Relaxed surfaces of BaTi2O5 (C2)

Miller indices refer to the conventional cell with roughly a = 16.9 Å, b = 3.9 Å, c = 9.4 Å, beta = 103.1°. A slab's termination, or an adsorbate's site, needn't be the most stable one. Unless it was free, the lattice is the bulk crystal's, which may come from another functional.

A (001) slab (6 Ba, 30 O and 12 Ti atoms), relaxed in r2SCAN with the first 17 atoms held:
48
Lattice="7.8517 0 0 -1.9629 8.4511 0 0 0 25.0327" pbc="T T F"
Ba 5.862 8.189 6.887
O 4.004 6.428 7.335
O -0.111 6.427 7.364
O 5.858 4.232 7.58
O 1.925 4.257 7.597
O -0.032 2.579 7.931
Ti -0.05 4.687 7.871
Ti 3.881 4.725 7.859
O 3.888 2.628 8.068
Ti 1.963 2.442 8.452
Ti 5.825 2.428 8.453
O 1.849 0.546 8.558
O 5.903 0.55 8.557
Ti 0.149 7.212 9.254
O 5.803 7.244 9.336
O 1.908 7.235 9.386
Ti 3.984 7.215 9.352
O -0.01 5.186 9.563
O 3.879 5.209 9.566
O 1.926 2.777 10.125
O 5.874 2.775 10.129
Ba -0.003 1.165 11.06
Ba 3.918 1.169 11.13
O -0.05 7.391 11.252
O 3.881 7.4 11.258
Ba 1.96 5.194 11.427
Ba 5.892 5.164 11.378
O 0.009 3.588 12.402
O 3.884 3.576 12.388
O 5.899 1.149 12.909
O 1.892 1.161 12.925
O 5.844 7.542 13.131
Ti 0.04 7.595 13.177
O 1.87 7.581 13.177
Ti 4.08 7.576 13.263
O 3.802 5.806 13.947
O 0.034 5.815 13.974
Ti -0.049 3.931 14.073
Ti 3.916 3.905 14.065
O 5.852 3.724 14.438
Ti 1.906 1.657 14.624
Ti 5.862 1.659 14.591
O 1.932 3.772 14.619
O -0.046 2.095 14.91
O 3.904 2.1 14.886
O 3.821 8.364 15.111
O 0.069 8.411 15.164
Ba 1.932 6.637 15.628

A (001) slab with H2O added as an adsorbate (6 Ba, 2 H, 31 O and 12 Ti atoms), relaxed in r2SCAN with the first 17 atoms held:
51
Lattice="7.8517 0 0 -1.9629 8.4511 0 0 0 25.0327" pbc="T T F"
Ba 1.925 6.587 6.887
O 0.078 8.377 7.311
O 3.814 8.324 7.371
O -0.043 2.068 7.591
O 3.901 2.09 7.58
Ti 1.917 1.616 7.85
Ti 5.852 1.621 7.871
O 1.929 3.75 7.918
O 5.854 3.694 8.07
Ti -0.051 3.895 8.45
Ti 3.922 3.88 8.448
O 0.016 5.775 8.557
O 3.819 5.773 8.564
O 1.873 7.53 9.332
Ti 4.074 7.554 9.253
O 5.837 7.538 9.383
Ti 0.052 7.565 9.356
O 1.913 1.125 9.56
O 5.881 1.122 9.564
O -0.002 3.549 10.124
O 3.885 3.543 10.125
Ba 1.955 5.159 11.065
Ba 5.892 5.155 11.115
O 3.874 7.372 11.242
O -0.046 7.375 11.259
Ba -0.005 1.141 11.425
Ba 3.93 1.146 11.372
O 1.941 2.727 12.403
O 5.877 2.775 12.378
O 0.007 5.158 12.931
O 3.866 5.165 12.912
O 1.905 7.228 13.142
Ti 3.982 7.194 13.153
O 5.803 7.188 13.182
Ti 0.145 7.188 13.288
O 5.915 0.53 13.869
O 1.838 0.509 13.993
Ti 5.84 2.416 14.047
Ti 1.96 2.403 14.077
O 3.898 2.581 14.482
O -0.04 2.556 14.584
Ti -0.04 4.652 14.614
Ti 3.874 4.679 14.605
O 1.932 4.225 14.901
O 5.849 4.234 14.878
O -0.104 6.39 15.131
O 3.942 6.401 15.143
Ba 5.821 8.175 15.683
H 4.501 0.66 16.066
H 3.018 7.669 16.135
O 5.002 0.062 16.636

A (001) slab with NH3 added as an adsorbate (6 Ba, 3 H, 1 N, 30 O and 12 Ti atoms), relaxed in r2SCAN with the first 17 atoms held:
52
Lattice="7.8517 0 0 -1.9629 8.4511 0 0 0 25.0327" pbc="T T F"
Ba 1.925 6.587 6.887
O 0.078 8.377 7.311
O 3.814 8.324 7.371
O -0.043 2.068 7.591
O 3.901 2.09 7.58
Ti 1.917 1.616 7.85
Ti 5.852 1.621 7.871
O 1.929 3.75 7.918
O 5.854 3.694 8.07
Ti -0.051 3.895 8.45
Ti 3.922 3.88 8.448
O 0.016 5.775 8.557
O 3.819 5.773 8.564
O 1.873 7.53 9.332
Ti 4.074 7.554 9.253
O 5.837 7.538 9.383
Ti 0.052 7.565 9.356
O 1.914 1.124 9.56
O 5.881 1.122 9.564
O -0.003 3.548 10.124
O 3.886 3.542 10.125
Ba 1.955 5.161 11.062
Ba 5.892 5.154 11.114
O 3.873 7.372 11.241
O -0.044 7.374 11.258
Ba -0.006 1.141 11.424
Ba 3.931 1.146 11.372
O 1.941 2.733 12.4
O 5.877 2.771 12.386
O 0.005 5.16 12.932
O 3.866 5.164 12.905
O 1.906 7.223 13.139
Ti 3.981 7.19 13.157
O 5.805 7.193 13.175
Ti 0.147 7.188 13.284
O 5.912 0.526 13.88
O 1.846 0.512 13.984
Ti 1.961 2.406 14.073
Ti 5.84 2.411 14.055
O 3.898 2.586 14.487
O -0.035 2.553 14.585
Ti -0.04 4.652 14.614
Ti 3.877 4.683 14.6
O 1.932 4.227 14.908
O 5.855 4.229 14.887
O -0.098 6.389 15.137
O 3.965 6.396 15.134
Ba 5.816 8.184 15.66
H 4.463 1.026 16.206
H 2.856 7.901 16.219
N 4.993 0.324 16.718
H 4.561 0.238 17.631
